Relaxed point defects in ZrMgCu2O4 (Pbcm)

Each is one defect in a periodic cell, named by the atoms that it adds and removes. Nearby atoms may have rearranged, and its site needn't be the most stable one. Unless it was free, the lattice is the bulk crystal's, which may come from another functional.

Cu in place of one O atom (Cu33Mg16O63Zr16, charge +2, atomic moments summing to 0.8 μB), loosely relaxed in r2SCAN:
128
Lattice="-12.767 0 0 -6.3835 -11.0567 0 -6.3835 0 11.401" pbc="T T T"
Mg -8.804 -9.677 0.011
Mg -10.404 -6.91 0.026
Mg -8.823 -4.104 0.027
Zr -5.485 -4.118 0
Mg -10.339 -1.413 0
Zr -13.627 -6.893 0.124
Zr -0.937 -1.42 0.104
O -3.969 -5.139 0.95
O -16.767 -10.592 0.984
O -13.546 -10.578 1.001
O -10.388 -10.609 0.993
O -7.126 -10.565 0.993
O -11.971 -7.856 1.036
O -8.83 -7.847 1.035
O -10.404 -5.062 1.001
O -13.536 -5.021 1.036
O -7.188 -5.045 1.021
O -2.467 -2.352 1.025
O -11.967 -2.313 0.996
O -8.792 -2.306 1.025
O -5.605 -2.297 1.005
O -15.251 -7.848 1.077
Cu -17.038 -8.127 1.978
Cu -16.784 -10.563 2.814
Cu -13.526 -10.586 2.839
Cu -10.385 -10.639 2.819
Cu -19.885 -10.454 2.828
Cu -16.774 -5.283 2.777
Cu -7.172 -5.203 2.848
Cu -10.404 -5.072 2.826
Cu -15.203 -2.326 2.848
Cu -11.977 -2.315 2.827
Cu -5.626 -2.224 2.834
Cu -14.862 -7.773 2.916
Cu -12.062 -7.796 2.868
Cu -8.793 -7.846 2.86
Cu -6.335 -7.799 2.891
Cu -13.541 -5.117 2.869
Cu -8.796 -2.302 2.851
O -16.754 -10.591 4.638
O -10.355 -10.618 4.642
O -16.77 -5.13 4.604
O -10.379 -5.092 4.647
O -19.942 -10.577 4.66
O -13.569 -10.59 4.674
O -18.433 -7.819 4.701
O -15.109 -7.842 4.719
O -12.01 -7.795 4.696
O -8.776 -7.84 4.682
O -13.564 -5.092 4.701
O -7.182 -5.105 4.674
O -15.177 -2.327 4.663
O -11.997 -2.287 4.653
O -8.788 -2.308 4.67
O -5.622 -2.283 4.658
Zr -11.867 -9.679 5.633
Zr -18.255 -4.149 5.624
Zr -18.253 -9.665 5.685
Mg -15.182 -9.673 5.705
Mg -8.808 -9.678 5.694
Mg -16.749 -6.917 5.666
Mg -10.363 -6.9 5.696
Mg -15.198 -4.153 5.666
Zr -11.87 -4.135 5.665
Mg -8.814 -4.146 5.667
Mg -16.746 -1.388 5.682
Zr -13.684 -1.381 5.701
Mg -10.362 -1.373 5.68
Zr -7.302 -1.385 5.739
Zr -13.666 -6.9 5.837
Zr -7.297 -6.914 5.817
O -16.753 -8.724 6.711
O -10.386 -8.74 6.712
O -18.365 -5.976 6.72
O -15.223 -5.943 6.734
O -8.834 -5.937 6.721
O -7.169 -3.258 6.699
O -16.771 -3.228 6.688
O -13.558 -3.234 6.708
O -10.38 -3.199 6.701
O -11.989 -0.471 6.691
O -5.594 -0.463 6.694
O -15.187 -0.442 6.712
O -8.811 -0.43 6.731
O -19.955 -8.795 6.75
O -13.525 -8.787 6.765
O -11.969 -5.974 6.755
Cu -16.768 -8.711 8.535
Cu -10.443 -8.729 8.537
Cu -8.69 -5.91 8.526
Cu -7.181 -3.268 8.534
Cu -16.742 -3.211 8.514
Cu -13.561 -3.241 8.543
Cu -10.364 -3.185 8.525
Cu -11.991 -0.489 8.519
Cu -5.579 -0.487 8.517
Cu -15.182 -0.438 8.536
Cu -19.937 -8.762 8.58
Cu -13.445 -8.719 8.597
Cu -12.055 -6.073 8.582
Cu -18.405 -6.013 8.552
Cu -15.201 -5.943 8.552
Cu -8.792 -0.442 8.561
O -21.419 -5.952 10.347
O -16.72 -3.195 10.344
O -18.362 -0.548 10.349
O -23.15 -8.673 10.383
O -19.969 -8.719 10.417
O -16.724 -8.709 10.364
O -12.021 -6.071 10.433
O -18.397 -6.04 10.393
O -15.231 -5.945 10.385
O -19.959 -3.207 10.375
O -13.557 -3.248 10.383
O -10.375 -3.227 10.353
O -11.991 -0.489 10.351
O -15.184 -0.433 10.366
O -8.745 -0.448 10.392
O -13.496 -8.696 10.453
Mg -10.26 -6.796 11.103
Zr -24.644 -9.804 11.214
Zr -18.248 -9.686 11.309
Zr -18.253 -4.14 11.288
Mg -21.556 -9.678 11.371
Zr -13.787 -6.834 11.38
Mg -8.79 -4.146 11.377
Zr -13.678 -1.372 11.394
Mg -10.365 -1.378 11.367

Cu in place of one O atom (Cu33Mg16O63Zr16, charge -2, atomic moments summing to 0.8 μB), relaxed in r2SCAN:
128
Lattice="-12.767 0 0 -6.3835 -11.0567 0 -6.3835 0 11.401" pbc="T T T"
Mg -8.797 -9.677 0.011
Zr -13.628 -6.914 0.017
Zr -7.331 -6.891 0.016
Mg -2.398 -4.127 0.006
Mg -3.961 -1.382 0.03
Zr -11.863 -4.125 0.067
Zr -7.285 -1.371 0.108
Zr -18.243 -9.736 0.361
O -7.188 -4.953 0.935
O -16.604 -10.716 1.024
O -7.294 -10.692 0.991
O -10.405 -10.593 1.018
O -13.508 -10.534 1.022
O -8.842 -7.85 1.013
O -15.15 -7.836 0.99
O -11.969 -7.844 0.997
O -13.556 -5.066 1.046
O -4.006 -5.012 0.981
O -12.016 -2.292 1.047
O -8.821 -2.342 1.027
O -5.568 -2.329 0.961
O -2.362 -2.318 1.025
O -10.358 -5.092 1.05
Cu -5.333 -6.349 1.859
Cu -18.501 -8.346 2.727
Cu -19.623 -10.439 2.846
Cu -15.229 -7.867 2.823
Cu -11.964 -7.901 2.844
Cu -8.788 -7.872 2.845
Cu -7.213 -4.992 2.789
Cu -16.549 -4.829 2.836
Cu -8.791 -2.39 2.842
Cu -5.554 -2.314 2.802
Cu -10.438 -10.578 2.859
Cu -13.464 -10.515 2.862
Cu -17.139 -10.348 2.852
Cu -10.398 -5.067 2.887
Cu -13.557 -5.005 2.888
Cu -15.186 -2.391 2.853
Cu -12.017 -2.346 2.89
O -7.177 -5.058 4.635
O -5.59 -2.282 4.644
O -20.07 -10.658 4.694
O -16.624 -10.701 4.678
O -13.521 -10.572 4.702
O -10.41 -10.596 4.697
O -15.171 -7.871 4.654
O -11.988 -7.877 4.686
O -8.81 -7.856 4.677
O -18.39 -7.719 4.665
O -16.7 -5.054 4.656
O -13.537 -5.056 4.723
O -10.424 -5.074 4.715
O -12.002 -2.353 4.727
O -15.185 -2.328 4.678
O -8.764 -2.342 4.657
Zr -18.259 -9.693 5.358
Zr -18.254 -4.156 5.642
Mg -15.202 -9.688 5.732
Mg -8.812 -9.692 5.723
Mg -16.756 -6.931 5.686
Zr -13.674 -6.921 5.673
Mg -10.355 -6.916 5.699
Zr -7.266 -6.948 5.692
Mg -8.801 -4.159 5.66
Mg -15.183 -4.14 5.727
Mg -16.742 -1.386 5.696
Zr -13.674 -1.378 5.738
Mg -10.352 -1.386 5.692
Zr -7.288 -1.384 5.673
Zr -11.87 -9.677 5.806
Zr -11.876 -4.158 5.913
O -16.818 -8.771 6.639
O -19.921 -8.789 6.662
O -11.99 -6.108 6.718
O -18.369 -5.96 6.717
O -15.184 -5.998 6.723
O -8.781 -5.953 6.706
O -16.785 -3.213 6.722
O -13.623 -3.231 6.739
O -10.278 -3.167 6.709
O -7.147 -3.238 6.693
O -8.748 -0.461 6.735
O -11.981 -0.441 6.659
O -13.569 -8.754 6.793
O -10.354 -8.738 6.801
O -15.222 -0.461 6.751
O -5.609 -0.498 6.763
Cu -19.875 -8.819 8.495
Cu -16.817 -8.774 8.47
Cu -15.195 -5.973 8.545
Cu -8.748 -5.897 8.522
Cu -10.544 -3.367 8.539
Cu -7.111 -3.305 8.527
Cu -16.833 -3.204 8.548
Cu -11.983 -0.396 8.496
Cu -8.802 -0.411 8.545
Cu -10.46 -8.807 8.645
Cu -18.359 -5.94 8.553
Cu -11.928 -5.655 8.561
Cu -13.159 -3.457 8.553
Cu -15.202 -0.409 8.566
Cu -5.566 -0.426 8.611
Cu -13.454 -8.793 8.651
O -19.939 -8.742 10.338
O -16.724 -8.717 10.313
O -21.495 -5.943 10.347
O -12 -0.486 10.345
O -11.968 -6.121 10.422
O -18.35 -5.98 10.394
O -15.187 -5.945 10.375
O -19.911 -3.28 10.363
O -16.776 -3.204 10.379
O -10.26 -3.151 10.371
O -13.623 -3.135 10.366
O -15.109 -0.451 10.377
O -8.845 -0.421 10.358
O -23.228 -8.768 10.495
O -13.447 -8.74 10.516
O -18.337 -0.455 10.456
Zr -11.898 -4.117 11.093
Mg -23.021 -6.911 11.221
Zr -18.235 -9.687 11.286
Zr -7.295 -1.374 11.298
Mg -21.571 -9.684 11.381
Mg -16.751 -6.905 11.392
Mg -15.199 -4.113 11.372
Mg -16.719 -1.381 11.383

Cu in place of one O atom (Cu33Mg16O63Zr16, charge -4, atomic moments summing to 0.7 μB), loosely relaxed in r2SCAN:
128
Lattice="-12.767 0 0 -6.3835 -11.0567 0 -6.3835 0 11.401" pbc="T T T"
Zr -13.615 -6.909 0.02
Mg -2.402 -4.117 -0.001
Mg -3.964 -1.401 0.013
Zr -11.85 -4.123 0.126
Zr -7.297 -1.398 0.095
Zr -7.202 -6.948 0.227
Zr -18.306 -9.7 0.323
O -7.172 -4.878 0.926
O -5.575 -2.307 0.938
O -16.632 -10.682 1.033
O -7.313 -10.724 1
O -10.423 -10.609 1.005
O -13.518 -10.534 1.006
O -8.851 -7.907 1.042
O -15.144 -7.838 0.985
O -11.963 -7.849 0.982
O -3.971 -4.974 0.994
O -8.852 -2.345 1.012
O -2.339 -2.305 1.023
O -13.556 -5.068 1.072
O -10.347 -5.108 1.077
O -12.02 -2.281 1.064
Cu -5.186 -6.266 1.938
Cu -18.537 -8.249 2.736
Cu -10.469 -10.58 2.844
Cu -13.449 -10.514 2.842
Cu -19.603 -10.344 2.833
Cu -17.166 -10.286 2.842
Cu -11.973 -7.951 2.819
Cu -15.284 -7.871 2.816
Cu -7.166 -5.027 2.783
Cu -15.175 -2.385 2.842
Cu -8.777 -2.405 2.821
Cu -5.57 -2.329 2.775
Cu -8.708 -7.894 2.862
Cu -10.426 -5.037 2.918
Cu -13.549 -4.948 2.919
Cu -16.467 -4.712 2.856
Cu -12.024 -2.395 2.91
O -15.187 -7.865 4.645
O -7.178 -5.063 4.65
O -8.75 -2.339 4.632
O -5.592 -2.279 4.621
O -20.089 -10.657 4.674
O -16.637 -10.696 4.664
O -13.522 -10.583 4.679
O -10.425 -10.593 4.682
O -11.992 -7.903 4.652
O -8.79 -7.848 4.691
O -18.385 -7.697 4.714
O -10.443 -5.071 4.747
O -16.678 -5.042 4.675
O -12.007 -2.359 4.748
O -15.207 -2.32 4.665
O -13.543 -5.038 4.755
Zr -18.279 -9.687 5.342
Zr -18.255 -4.148 5.614
Mg -15.209 -9.683 5.706
Mg -8.819 -9.697 5.707
Mg -16.745 -6.929 5.713
Zr -13.665 -6.91 5.661
Mg -10.36 -6.915 5.68
Zr -7.261 -6.943 5.737
Mg -8.818 -4.15 5.652
Mg -16.745 -1.381 5.69
Zr -13.667 -1.387 5.717
Mg -10.358 -1.39 5.68
Zr -7.292 -1.385 5.662
Zr -11.885 -9.67 5.811
Mg -15.188 -4.131 5.762
Zr -11.882 -4.161 6.055
O -16.815 -8.781 6.637
O -11.992 -0.429 6.646
O -19.93 -8.801 6.668
O -11.993 -6.193 6.699
O -15.167 -6.012 6.748
O -18.362 -5.933 6.737
O -8.789 -5.942 6.716
O -16.806 -3.203 6.728
O -13.679 -3.187 6.748
O -7.137 -3.228 6.691
O -10.24 -3.134 6.696
O -15.227 -0.456 6.74
O -5.61 -0.5 6.74
O -8.746 -0.449 6.716
O -13.586 -8.774 6.761
O -10.348 -8.745 6.779
Cu -19.86 -8.851 8.497
Cu -16.819 -8.8 8.465
Cu -8.784 -5.859 8.529
Cu -13.101 -3.562 8.549
Cu -10.67 -3.501 8.538
Cu -7.083 -3.313 8.529
Cu -12.002 -0.356 8.48
Cu -8.774 -0.378 8.529
Cu -13.513 -8.86 8.625
Cu -10.47 -8.843 8.624
Cu -15.128 -6.004 8.585
Cu -18.34 -5.893 8.573
Cu -11.929 -5.621 8.575
Cu -16.859 -3.223 8.558
Cu -15.211 -0.389 8.558
Cu -5.595 -0.387 8.585
O -19.946 -8.734 10.335
O -16.738 -8.728 10.306
O -13.659 -3.096 10.34
O -12.014 -0.48 10.322
O -8.856 -0.423 10.343
O -18.338 -5.97 10.412
O -15.114 -6.006 10.409
O -21.484 -5.947 10.35
O -19.889 -3.293 10.369
O -16.794 -3.22 10.389
O -10.238 -3.141 10.38
O -18.35 -0.466 10.42
O -15.125 -0.444 10.371
O -23.209 -8.785 10.465
O -13.512 -8.799 10.47
O -11.949 -6.182 10.474
Zr -11.913 -4.142 11.018
Mg -23.016 -6.937 11.211
Zr -18.247 -9.7 11.268
Mg -15.174 -4.155 11.337
Zr -7.292 -1.366 11.263
Mg -21.594 -9.694 11.385
Mg -15.185 -9.679 11.394
Mg -16.685 -6.914 11.373
Mg -16.735 -1.353 11.387

Cu in place of one Mg atom (Cu33Mg15O64Zr16, charge -1), loosely relaxed in r2SCAN:
128
Lattice="-12.767 0 0 -6.3835 -11.0567 0 -6.3835 0 11.401" pbc="T T T"
Cu -15.391 -9.668 0.05
Mg -8.764 -9.675 0.001
Mg -2.417 -4.15 0.005
Mg -10.375 -1.431 0.002
Mg -3.964 -1.38 0.01
Zr -0.892 -1.37 0.05
Zr -7.323 -1.31 0.043
O -10.306 -10.618 1.016
O -7.153 -10.567 1.019
O -15.208 -7.763 1.044
O -11.986 -7.814 1.008
O -8.771 -7.831 1.012
O -5.598 -7.811 1.015
O -13.56 -5.087 1.005
O -10.364 -5.098 1.018
O -7.172 -5.062 1.007
O -4.003 -5.059 1.02
O -11.995 -2.336 1.032
O -8.795 -2.338 1.046
O -5.601 -2.285 1.034
O -2.405 -2.334 1.041
O -16.877 -10.767 1.106
O -13.382 -10.617 1.096
Cu -19.881 -10.597 2.849
Cu -10.36 -10.633 2.837
Cu -18.364 -7.797 2.842
Cu -11.995 -7.797 2.834
Cu -8.78 -7.83 2.828
Cu -16.741 -5.106 2.844
Cu -13.567 -5.096 2.836
Cu -10.354 -5.107 2.839
Cu -7.171 -5.051 2.836
Cu -16.835 -10.741 2.909
Cu -13.448 -10.616 2.903
Cu -15.196 -7.796 2.862
Cu -15.161 -2.333 2.864
Cu -8.79 -2.331 2.871
Cu -5.623 -2.25 2.863
Cu -11.976 -2.241 2.863
O -19.929 -10.6 4.685
O -16.736 -10.632 4.721
O -13.571 -10.592 4.723
O -10.363 -10.624 4.665
O -15.18 -7.861 4.688
O -18.356 -7.819 4.674
O -11.992 -7.815 4.665
O -8.794 -7.849 4.65
O -16.74 -5.091 4.673
O -13.552 -5.052 4.674
O -10.357 -5.082 4.666
O -7.167 -5.044 4.669
O -15.166 -2.325 4.689
O -11.983 -2.282 4.699
O -8.779 -2.318 4.699
O -5.608 -2.284 4.698
Zr -18.245 -9.669 5.697
Mg -15.184 -9.675 5.723
Zr -11.861 -9.674 5.677
Mg -8.801 -9.672 5.679
Mg -16.738 -6.911 5.704
Zr -13.677 -6.91 5.693
Mg -10.354 -6.905 5.674
Zr -7.293 -6.907 5.667
Zr -18.237 -4.145 5.69
Mg -15.179 -4.146 5.7
Zr -11.862 -4.144 5.689
Mg -8.796 -4.145 5.7
Mg -16.737 -1.38 5.698
Zr -13.679 -1.383 5.733
Mg -10.352 -1.386 5.728
Zr -7.293 -1.385 5.751
O -19.951 -8.762 6.676
O -13.542 -8.756 6.716
O -16.756 -8.727 6.733
O -10.361 -8.719 6.675
O -18.373 -6.002 6.7
O -15.172 -5.963 6.716
O -11.979 -6.001 6.701
O -8.784 -5.97 6.702
O -7.163 -3.253 6.731
O -16.746 -3.203 6.723
O -13.549 -3.246 6.727
O -10.363 -3.212 6.729
O -11.989 -0.466 6.729
O -5.586 -0.463 6.72
O -15.186 -0.425 6.72
O -8.797 -0.44 6.754
Cu -19.826 -8.745 8.495
Cu -10.453 -8.616 8.49
Cu -18.39 -6.033 8.533
Cu -15.164 -5.953 8.541
Cu -11.976 -6.044 8.536
Cu -8.792 -5.95 8.53
Cu -15.192 -0.483 8.547
Cu -13.488 -8.764 8.551
Cu -16.75 -8.719 8.561
Cu -16.74 -3.191 8.552
Cu -13.573 -3.195 8.565
Cu -10.352 -3.188 8.557
Cu -7.172 -3.244 8.565
Cu -12.004 -0.487 8.56
Cu -8.776 -0.458 8.575
Cu -5.601 -0.483 8.553
O -19.758 -8.723 10.3
O -23.243 -8.583 10.293
O -13.538 -8.777 10.382
O -16.687 -8.73 10.384
O -18.366 -6.006 10.362
O -15.168 -5.957 10.363
O -11.996 -5.959 10.367
O -21.561 -5.947 10.354
O -19.939 -3.225 10.394
O -16.766 -3.231 10.377
O -13.564 -3.201 10.397
O -10.361 -3.192 10.38
O -18.369 -0.482 10.38
O -15.213 -0.512 10.365
O -11.984 -0.479 10.386
O -8.767 -0.461 10.391
Zr -20.089 -6.974 11.349
Zr -24.551 -9.672 11.39
Zr -18.219 -9.677 11.397
Mg -16.73 -6.909 11.388
Zr -13.658 -6.919 11.36
Mg -10.373 -6.86 11.396
Zr -18.274 -4.188 11.398
Mg -15.186 -4.14 11.398
Zr -11.89 -4.104 11.395

Cu in place of one Zr atom (Cu33Mg16O64Zr15, charge -3), loosely relaxed in r2SCAN:
128
Lattice="-12.767 0 0 -6.3835 -11.0567 0 -6.3835 0 11.401" pbc="T T T"
Cu -18.228 -9.652 0.037
Mg -16.76 -6.967 0.005
Zr -13.689 -6.909 0
Mg -10.32 -6.897 0.004
Mg -8.781 -4.191 0.002
Zr -5.491 -4.177 0.049
O -16.705 -10.687 1.048
O -13.556 -10.591 1.007
O -10.388 -10.618 1.013
O -11.981 -7.819 1.023
O -8.801 -7.842 1.041
O -13.525 -5.069 1.032
O -10.395 -5.082 1.023
O -3.936 -5.057 1.026
O -7.177 -5.035 1.009
O -11.979 -2.325 1.034
O -8.776 -2.346 1.015
O -5.596 -2.282 1.022
O -2.369 -2.31 0.996
O -7.299 -10.586 1.071
O -15.148 -7.832 1.059
O -5.586 -7.561 1.126
Cu -16.698 -10.681 2.84
Cu -13.677 -10.62 2.832
Cu -10.293 -10.641 2.827
Cu -11.993 -7.748 2.847
Cu -16.766 -5.129 2.85
Cu -10.394 -5.116 2.844
Cu -7.128 -5.093 2.833
Cu -15.117 -2.286 2.814
Cu -11.981 -2.267 2.85
Cu -8.794 -2.269 2.843
Cu -5.623 -2.293 2.847
Cu -20.029 -10.613 2.873
Cu -15.17 -7.85 2.875
Cu -8.794 -7.85 2.856
Cu -18.354 -7.627 2.915
Cu -13.51 -5.079 2.863
O -16.79 -10.587 4.689
O -13.579 -10.602 4.667
O -10.323 -10.632 4.654
O -19.917 -10.546 4.706
O -8.816 -7.869 4.685
O -18.342 -7.838 4.737
O -15.155 -7.828 4.704
O -11.997 -7.79 4.681
O -16.748 -5.097 4.686
O -13.553 -5.076 4.704
O -10.356 -5.09 4.677
O -7.169 -5.044 4.674
O -15.186 -2.345 4.651
O -11.965 -2.292 4.681
O -8.774 -2.312 4.682
O -5.613 -2.298 4.681
Zr -11.856 -9.677 5.608
Zr -7.291 -6.916 5.644
Zr -13.677 -1.368 5.616
Mg -15.186 -9.672 5.667
Mg -8.802 -9.677 5.73
Mg -16.734 -6.907 5.717
Mg -10.352 -6.916 5.717
Zr -18.246 -4.146 5.698
Mg -15.18 -4.147 5.698
Zr -11.861 -4.148 5.692
Mg -8.795 -4.147 5.699
Mg -16.735 -1.385 5.68
Mg -10.354 -1.375 5.679
Zr -7.289 -1.374 5.746
Zr -18.241 -9.677 5.796
Zr -13.676 -6.918 5.787
O -13.532 -8.802 6.692
O -10.404 -8.759 6.708
O -19.964 -8.744 6.727
O -16.705 -8.716 6.745
O -18.382 -5.993 6.714
O -11.961 -5.998 6.715
O -8.773 -5.982 6.713
O -15.188 -5.944 6.749
O -16.748 -3.195 6.71
O -13.551 -3.216 6.689
O -10.36 -3.204 6.714
O -7.17 -3.244 6.719
O -15.159 -0.464 6.696
O -11.994 -0.506 6.72
O -5.578 -0.457 6.663
O -8.815 -0.426 6.709
Cu -13.646 -8.736 8.526
Cu -18.392 -5.998 8.547
Cu -11.979 -6.024 8.546
Cu -16.764 -3.161 8.545
Cu -13.512 -3.215 8.53
Cu -10.394 -3.176 8.547
Cu -5.582 -0.668 8.485
Cu -15.173 -0.443 8.525
Cu -8.798 -0.438 8.539
Cu -20.056 -8.727 8.564
Cu -16.675 -8.711 8.571
Cu -10.309 -8.666 8.558
Cu -15.113 -6.006 8.585
Cu -8.791 -6.026 8.552
Cu -7.126 -3.199 8.561
Cu -11.983 -0.541 8.553
O -13.679 -8.766 10.327
O -23.085 -8.656 10.349
O -18.353 -0.736 10.271
O -15.147 -0.457 10.341
O -19.936 -8.757 10.389
O -16.771 -8.73 10.386
O -18.362 -6.009 10.374
O -15.134 -5.983 10.403
O -11.978 -5.966 10.363
O -21.541 -5.943 10.38
O -19.946 -3.257 10.385
O -16.701 -3.232 10.369
O -13.526 -3.223 10.361
O -10.394 -3.208 10.368
O -11.979 -0.472 10.377
O -8.802 -0.449 10.355
Zr -18.259 -4.109 11.343
Mg -21.724 -9.673 11.398
Zr -18.273 -9.673 11.4
Mg -15.178 -9.674 11.399
Zr -13.568 -7.065 11.396
Mg -8.781 -4.099 11.393
Zr -13.689 -1.384 11.397
Mg -10.319 -1.395 11.395
Mg -16.763 -1.32 11.392
Zr -7.184 -1.228 11.398

Cu in place of one Zr atom (Cu33Mg16O64Zr15, charge -2, atomic moments summing to 1 μB), loosely relaxed in r2SCAN:
128
Lattice="-12.767 0 0 -6.3835 -11.0567 0 -6.3835 0 11.401" pbc="T T T"
Mg -15.343 -9.673 -0.001
Mg -16.774 -6.959 0.023
Zr -7.199 -7.007 0.032
Zr -13.692 -6.916 0.027
Mg -10.319 -6.905 0.007
Zr -5.481 -4.155 0.042
O -16.838 -10.623 0.986
O -13.562 -10.586 1.003
O -10.359 -10.614 1.011
O -7.127 -10.563 0.998
O -8.79 -7.859 1.042
O -11.979 -7.829 1.029
O -13.534 -5.07 1.035
O -10.387 -5.09 1.028
O -7.18 -5.015 1.013
O -3.941 -5.047 1.031
O -11.981 -2.335 1.023
O -8.793 -2.315 1.007
O -5.603 -2.265 1.012
O -2.371 -2.306 0.995
O -15.174 -7.857 1.053
O -5.597 -7.528 1.142
Cu -19.866 -10.571 2.821
Cu -16.857 -10.6 2.798
Cu -13.575 -10.584 2.829
Cu -10.336 -10.618 2.829
Cu -7.143 -5.049 2.842
Cu -15.129 -2.312 2.813
Cu -11.997 -2.279 2.841
Cu -8.782 -2.319 2.83
Cu -5.631 -2.288 2.837
Cu -15.176 -7.853 2.875
Cu -8.799 -7.863 2.865
Cu -11.988 -7.771 2.859
Cu -18.348 -7.652 2.924
Cu -16.755 -5.11 2.855
Cu -13.522 -5.082 2.866
Cu -10.385 -5.119 2.85
O -16.781 -10.59 4.649
O -15.184 -2.34 4.646
O -19.917 -10.557 4.668
O -13.571 -10.584 4.664
O -10.33 -10.616 4.655
O -8.811 -7.861 4.698
O -18.348 -7.822 4.744
O -15.151 -7.834 4.705
O -11.993 -7.795 4.695
O -16.747 -5.1 4.688
O -13.554 -5.078 4.705
O -10.356 -5.097 4.682
O -7.173 -5.056 4.682
O -11.969 -2.295 4.671
O -8.778 -2.319 4.663
O -5.614 -2.303 4.67
Zr -11.855 -9.674 5.638
Zr -13.678 -1.367 5.621
Mg -15.184 -9.674 5.672
Mg -8.8 -9.676 5.725
Mg -16.734 -6.908 5.726
Mg -10.354 -6.914 5.734
Zr -7.294 -6.913 5.681
Zr -18.244 -4.147 5.697
Mg -15.181 -4.146 5.698
Zr -11.861 -4.149 5.689
Mg -8.799 -4.146 5.699
Mg -16.735 -1.383 5.672
Mg -10.354 -1.376 5.664
Zr -7.293 -1.375 5.719
Zr -18.239 -9.679 5.754
Zr -13.676 -6.918 5.789
O -19.953 -8.764 6.731
O -13.532 -8.793 6.728
O -10.4 -8.759 6.746
O -16.716 -8.734 6.741
O -18.381 -5.988 6.728
O -11.966 -5.993 6.727
O -8.78 -5.972 6.735
O -16.748 -3.192 6.707
O -13.551 -3.214 6.688
O -10.363 -3.198 6.709
O -7.173 -3.235 6.713
O -15.157 -0.456 6.697
O -11.989 -0.496 6.706
O -5.582 -0.47 6.656
O -8.812 -0.431 6.702
O -15.188 -5.949 6.755
Cu -16.759 -3.181 8.541
Cu -13.518 -3.211 8.527
Cu -10.387 -3.173 8.541
Cu -5.577 -0.639 8.475
Cu -11.983 -0.52 8.541
Cu -15.179 -0.438 8.526
Cu -8.801 -0.428 8.535
Cu -19.955 -8.762 8.566
Cu -13.48 -8.777 8.575
Cu -16.717 -8.733 8.567
Cu -10.471 -8.75 8.598
Cu -18.399 -6.003 8.561
Cu -15.127 -5.979 8.587
Cu -12.003 -6.012 8.556
Cu -8.781 -5.974 8.568
Cu -7.143 -3.243 8.554
O -18.365 -0.763 10.257
O -15.171 -0.434 10.348
O -19.944 -8.762 10.392
O -13.511 -8.785 10.397
O -23.219 -8.723 10.409
O -16.74 -8.734 10.385
O -21.558 -5.977 10.391
O -18.37 -6.027 10.387
O -15.136 -5.985 10.404
O -11.981 -5.957 10.374
O -19.95 -3.276 10.382
O -16.707 -3.241 10.365
O -13.534 -3.22 10.359
O -10.384 -3.2 10.363
O -11.978 -0.463 10.371
O -8.788 -0.432 10.358
Zr -18.25 -4.132 11.349
Cu -24.667 -9.672 11.397
Zr -18.252 -9.673 11.397
Mg -15.135 -9.673 11.4
Mg -15.169 -4.176 11.4
Mg -8.786 -4.114 11.397
Zr -13.691 -1.378 11.374
Mg -10.319 -1.387 11.391
Mg -16.774 -1.331 11.374
Zr -7.198 -1.286 11.368
